Relaxed surfaces of MgIn3Te4 (Pm-3m)

Miller indices refer to the conventional cell with roughly a = 6.1 Å. A slab's termination, or an adsorbate's site, needn't be the most stable one. Unless it was free, the lattice is the bulk crystal's, which may come from another functional.

A (100) slab (9 In, 3 Mg and 12 Te atoms), relaxed in r2SCAN+rVV10 with the first 8 atoms held:
24
Lattice="6.1359 0 0 0 6.1359 0 0 0 29.6797" pbc="T T F"
Mg 0 0 13.306
Te 3.068 0 13.306
Te 0 3.068 13.306
In 3.068 3.068 13.306
Te 0 0 16.374
In 3.068 0 16.374
In 0 3.068 16.374
Te 3.068 3.068 16.374
Te 3.068 0 6.947
Te 0 3.068 6.947
In 3.068 3.068 7.179
Mg 0 0 7.339
In 3.068 0 10.034
In 0 3.068 10.034
Te 0 0 10.236
Te 3.068 3.068 10.202
Te 3.068 0 19.5
Te 0 3.068 19.5
Mg 0 0 19.609
In 3.068 3.068 19.635
In 3.068 0 22.483
In 0 3.068 22.483
Te 0 0 22.598
Te 3.068 3.068 22.805

A (110) slab (9 In, 3 Mg and 12 Te atoms), relaxed in r2SCAN+rVV10:
24
Lattice="6.1359 0 0 0 8.6774 0 0 0 27.3562" pbc="T T F"
Te 0 2.438 7.183
In 3.068 2.246 7.363
In 0 0.195 9.195
Te 3.068 8.587 9.295
Te 3.068 4.444 9.402
Mg 0 4.084 9.531
In 3.068 2.173 11.395
Te 0 6.431 11.465
In 3.068 6.521 11.546
Te 0 2.033 11.59
Te 3.068 4.3 13.678
In 0 4.362 13.678
Mg 0 8.516 13.678
Te 3.068 8.634 13.678
Te 0 2.033 15.766
In 3.068 6.521 15.81
Te 0 6.431 15.891
In 3.068 2.173 15.961
Mg 0 4.084 17.825
Te 3.068 4.444 17.955
Te 3.068 8.587 18.061
In 0 0.195 18.161
In 3.068 2.246 19.993
Te 0 2.438 20.173

A (211) slab (15 In, 5 Mg and 20 Te atoms), relaxed in r2SCAN+rVV10:
40
Lattice="8.6774 0 0 0 10.6277 0 0 0 26.8648" pbc="T T F"
In 2.076 3.369 6.99
Te 5.922 8.533 7.106
In 8.502 7.103 7.975
Te 4.313 1.645 8.506
Te 8.645 1.632 8.56
Mg 4.689 6.911 8.945
In 6.44 10.353 9.252
Te 2.453 5.206 9.54
In 2.145 0.189 9.828
Te 6.735 5.138 9.778
In 4.453 3.466 10.829
Te 8.655 8.775 10.825
Mg 8.659 3.308 10.933
Te 4.345 8.883 11.016
In 2.155 6.968 11.991
Te 6.478 1.716 12.21
In 6.567 7.067 12.198
Te 2.195 1.787 12.278
Mg 4.385 0 13.432
In 8.661 0 13.432
Te 0.059 5.314 13.432
Te 4.403 5.314 13.432
Te 2.195 8.841 14.587
In 6.567 3.561 14.667
Te 6.478 8.912 14.655
In 2.155 3.66 14.874
Te 4.345 1.744 15.849
Mg 8.659 7.319 15.932
Te 8.655 1.852 16.04
In 4.453 7.162 16.036
In 2.145 10.439 17.037
Te 6.735 5.489 17.087
Te 2.453 5.421 17.325
In 6.44 0.275 17.613
Mg 4.689 3.717 17.92
Te 8.645 8.996 18.305
Te 4.313 8.982 18.358
In 8.502 3.525 18.89
Te 5.922 2.095 19.759
In 2.076 7.259 19.875

A (310) slab (18 In, 6 Mg and 24 Te atoms), relaxed in r2SCAN+rVV10 with the first 16 atoms held:
48
Lattice="6.1359 0 0 0 19.4034 0 0 0 25.0119" pbc="T T F"
Mg 0 7.761 11.051
Te 3.068 7.761 11.051
In 0 17.463 11.051
Te 3.068 17.463 11.051
Te 0 4.851 12.021
In 3.068 4.851 12.021
Te 0 14.553 12.021
In 3.068 14.553 12.021
Mg 0 1.94 12.991
Te 3.068 1.94 12.991
In 0 11.642 12.991
Te 3.068 11.642 12.991
Te 0 8.732 13.961
In 3.068 8.732 13.961
Te 0 18.433 13.961
In 3.068 18.433 13.961
Te 3.068 9.499 6.889
Te 3.068 19.083 7.03
In 0 9.54 7.149
Mg 0 18.82 7.643
Te 0 16.076 7.877
Te 0 6.735 8.204
In 3.068 6.808 8.215
In 3.068 16.383 8.225
Te 3.068 3.795 8.925
Te 3.068 13.443 9
In 0 3.966 9.25
Mg 0 13.566 9.376
In 3.068 0.918 9.741
In 3.068 10.565 9.698
Te 0 0.98 10.002
Te 0 10.642 9.983
Te 3.068 5.862 15.012
Te 3.068 15.582 14.989
Mg 0 15.56 15.314
In 0 5.946 15.407
In 3.068 2.888 15.751
In 3.068 12.644 15.756
Te 0 2.988 15.85
Te 0 12.696 16.01
Mg 0 9.753 16.698
In 0 19.374 16.84
Te 3.068 9.966 16.962
Te 3.068 0.251 17.088
In 3.068 7.135 17.818
In 3.068 16.745 17.802
Te 0 16.618 17.984
Te 0 7.18 18.083

A (310) slab (18 In, 6 Mg and 24 Te atoms), relaxed in r2SCAN+rVV10 with the first 20 atoms held:
48
Lattice="6.1359 0 0 0 19.4034 0 0 0 27.9224" pbc="T T F"
Mg 0 1.94 12.021
Te 3.068 1.94 12.021
In 0 11.642 12.021
Te 3.068 11.642 12.021
Te 0 8.732 12.991
In 3.068 8.732 12.991
Te 0 18.433 12.991
In 3.068 18.433 12.991
In 0 5.821 13.961
Te 3.068 5.821 13.961
Mg 0 15.523 13.961
Te 3.068 15.523 13.961
Te 0 2.911 14.931
In 3.068 2.911 14.931
Te 0 12.612 14.931
In 3.068 12.612 14.931
In 0 0 15.902
Te 3.068 0 15.902
Mg 0 9.702 15.902
Te 3.068 9.702 15.902
Te 0 15.886 6.891
In 3.068 16.058 7.25
Te 3.068 13.174 8.05
Mg 0 13.393 8.356
Te 0 10.447 9.045
In 3.068 10.466 9.291
In 0 17.193 9.611
Te 3.068 7.554 9.936
Te 3.068 17.494 9.914
Mg 0 7.696 10.284
In 3.068 14.547 10.813
Te 0 4.721 10.884
Te 0 14.534 11.078
In 3.068 4.836 11.168
In 3.068 16.459 16.738
Te 0 6.921 16.895
Te 0 16.499 16.878
In 3.068 6.781 17.075
In 0 13.561 17.734
Te 3.068 3.822 17.833
Mg 0 4.198 17.828
Te 3.068 13.721 18.014
In 3.068 10.733 18.673
Te 0 10.764 18.761
In 0 7.674 19.848
Te 3.068 7.998 20.013
In 3.068 5.023 20.562
Te 0 4.743 20.651

A (311) slab (18 In, 6 Mg and 24 Te atoms), relaxed in r2SCAN+rVV10 with the first 16 atoms held:
48
Lattice="8.6774 0 0 4.3387 14.3899 0 0 0 24.5152" pbc="T T F"
Mg 4.339 6.541 10.87
In 8.677 6.541 10.87
In 6.508 13.736 10.87
In 10.847 13.736 10.87
Te 2.169 4.579 11.795
Te 6.508 4.579 11.795
Te 4.339 11.774 11.795
Te 8.677 11.774 11.795
In 4.339 2.616 12.72
Mg 8.677 2.616 12.72
In 6.508 9.811 12.72
In 10.847 9.811 12.72
Te 2.169 0.654 13.645
Te 6.508 0.654 13.645
Te 4.339 7.849 13.645
Te 8.677 7.849 13.645
In 8.677 14.023 6.865
In 6.539 7.181 7.072
In 10.816 7.181 7.072
In 4.339 9.561 7.619
Te 6.614 11.805 7.717
Te 10.741 11.805 7.717
Te 8.677 5.05 8.087
Te 4.339 5.246 8.183
Mg 4.339 12.701 8.973
In 2.208 3.34 9.168
In 6.47 3.34 9.168
Mg 8.677 10.502 9.251
Te 8.677 1.202 9.728
Te 4.339 1.175 9.764
Te 6.559 8.371 9.967
Te 10.796 8.371 9.967
In 4.339 13.177 14.956
Mg 8.677 13.177 14.955
In 2.173 6.065 15.095
In 6.504 6.065 15.095
Te 8.677 3.999 15.386
Te 4.339 4.049 15.528
Te 6.539 11.239 15.501
Te 10.816 11.239 15.501
In 2.18 1.913 16.329
In 6.498 1.913 16.329
Mg 4.339 9.173 16.268
In 8.677 9.094 16.371
Te 4.339 0.311 17.367
Te 8.677 0.371 17.444
Te 6.447 7.651 17.477
Te 10.908 7.651 17.477

A (211) slab (15 In, 5 Mg and 20 Te atoms), relaxed in r2SCAN+rVV10 with the first 16 atoms held:
40
Lattice="8.6774 0 0 0 10.6277 0 0 0 25.6123" pbc="T T F"
In 2.169 0 10.927
In 6.508 0 10.927
Te 2.169 5.314 10.927
Te 6.508 5.314 10.927
Mg 0 3.543 12.18
In 4.339 3.543 12.18
Te 0 8.856 12.18
Te 4.339 8.856 12.18
Te 2.169 1.771 13.432
Te 6.508 1.771 13.432
In 2.169 7.085 13.432
In 6.508 7.085 13.432
In 0 0 14.685
Mg 4.339 0 14.685
Te 0 5.314 14.685
Te 4.339 5.314 14.685
In 4.339 10.577 6.875
Te 0 4.93 7.028
Te 4.339 5.193 7.199
Te 2.293 8.6 8.198
Te 6.384 8.6 8.198
In 2.239 3.725 8.441
In 6.439 3.725 8.441
Mg 0 9.919 8.67
In 0 6.757 9.315
Mg 4.339 6.995 9.536
Te 4.339 1.677 9.563
Te 0 1.851 9.609
Te 2.177 8.963 15.991
Te 6.5 8.963 15.991
In 2.147 3.751 16.263
In 6.53 3.751 16.263
Te 4.339 1.833 16.97
Mg 0 6.969 17.046
Te 0 1.877 17.157
In 4.339 6.928 17.179
Te 2.099 5.641 18.459
Te 6.579 5.641 18.459
In 2.24 0.139 18.591
In 6.437 0.139 18.591
